Relaxed crystal structures

V4O5(PO4)2 (P1), relaxed in r2SCAN+U:
{"group": "P1", "cell": {"a": 4.87, "b": 4.922, "c": 8.651, "alpha": 88.83, "beta": 79.67, "gamma": 80.52}, "sites": [["V", "1a", 0, 0, 0], ["V", "1a", 0.144, 0.2917, 0.3558], ["V", "1a", 0.3114, 0.4901, 0.7431], ["V", "1a", 0.4833, 0.7254, 0.4149], ["P", "1a", 0.5522, 0.5477, 0.0596], ["P", "1a", 0.8153, 0.9683, 0.6439], ["O", "1a", 0.0292, 0.9773, 0.4882], ["O", "1a", 0.0951, 0.1031, 0.158], ["O", "1a", 0.1599, 0.256, 0.846], ["O", "1a", 0.2733, 0.4635, 0.5264], ["O", "1a", 0.3633, 0.6866, 0.9426], ["O", "1a", 0.3632, 0.5603, 0.2286], ["O", "1a", 0.5022, 0.0337, 0.3329], ["O", "1a", 0.5772, 0.8039, 0.6212], ["O", "1a", 0.6454, 0.2462, 0.0142], ["O", "1a", 0.6863, 0.26, 0.696], ["O", "1a", 0.7937, 0.7004, 0.0683], ["O", "1a", 0.8259, 0.4939, 0.3701], ["O", "1a", 0.9795, 0.8167, 0.7673]]}
